Relaxed structures: Ba6ScPbO2

The Pb and Sc atoms of Ba6ScPbO2 were arranged in different patterns on the sites that they share. All patterns used one cell of 20 atoms with 4 of these sites, and the atoms and the lattice relaxed.

Ba6ScPbO2 (I4/mmm), relaxed in r2SCAN (VASP):
{"group": "I4/mmm", "cell": {"a": 7.819, "c": 11.026}, "sites": [["Ba", "4c", 0, 0.5, 0], ["Ba", "8f", 0.25, 0.25, 0.25], ["O", "4d", 0, 0.5, 0.25], ["Pb", "2a", 0, 0, 0], ["Sc", "2b", 0, 0, 0.5]]}

Ba6ScPbO2 (I4/mmm), relaxed in PBEsol (VASP):
{"group": "I4/mmm", "cell": {"a": 7.675, "c": 10.814}, "sites": [["Ba", "4c", 0, 0.5, 0], ["Ba", "8f", 0.25, 0.25, 0.25], ["O", "4d", 0, 0.5, 0.25], ["Pb", "2a", 0, 0, 0], ["Sc", "2b", 0, 0, 0.5]]}

Ba6ScPbO2 (P4/mmm), P4/mmm order with 67% unlike pairs, relaxed in r2SCAN (VASP):
{"group": "P4/mmm", "cell": {"a": 7.96, "c": 5.37}, "sites": [["Ba", "2f", 0, 0.5, 0], ["Ba", "4k", 0.2442, 0.2442, 0.5], ["O", "2e", 0, 0.5, 0.5], ["Pb", "1a", 0, 0, 0], ["Sc", "1c", 0.5, 0.5, 0]]}

Ba6ScPbO2 (P4/mmm), P4/mmm order with 67% unlike pairs, relaxed in PBEsol (VASP):
{"group": "P4/mmm", "cell": {"a": 7.766, "c": 5.327}, "sites": [["Ba", "2f", 0, 0.5, 0], ["Ba", "4k", 0.2458, 0.2458, 0.5], ["O", "2e", 0, 0.5, 0.5], ["Pb", "1a", 0, 0, 0], ["Sc", "1c", 0.5, 0.5, 0]]}

Ba6ScPbO2 (P4/mmm), P4/mmm order with 33% unlike pairs, relaxed in r2SCAN (VASP):
{"group": "P4/mmm", "cell": {"a": 5.453, "c": 11.619}, "sites": [["Ba", "1c", 0.5, 0.5, 0], ["Ba", "1d", 0.5, 0.5, 0.5], ["Ba", "4i", 0, 0.5, 0.2364], ["O", "2h", 0.5, 0.5, 0.2341], ["Pb", "1a", 0, 0, 0], ["Sc", "1b", 0, 0, 0.5]]}

Ba6ScPbO2 (P4/mmm), P4/mmm order with 33% unlike pairs, relaxed in PBEsol (VASP):
{"group": "P4/mmm", "cell": {"a": 5.403, "c": 11.038}, "sites": [["Ba", "1c", 0.5, 0.5, 0], ["Ba", "1d", 0.5, 0.5, 0.5], ["Ba", "4i", 0, 0.5, 0.2425], ["O", "2h", 0.5, 0.5, 0.2424], ["Pb", "1a", 0, 0, 0], ["Sc", "1b", 0, 0, 0.5]]}
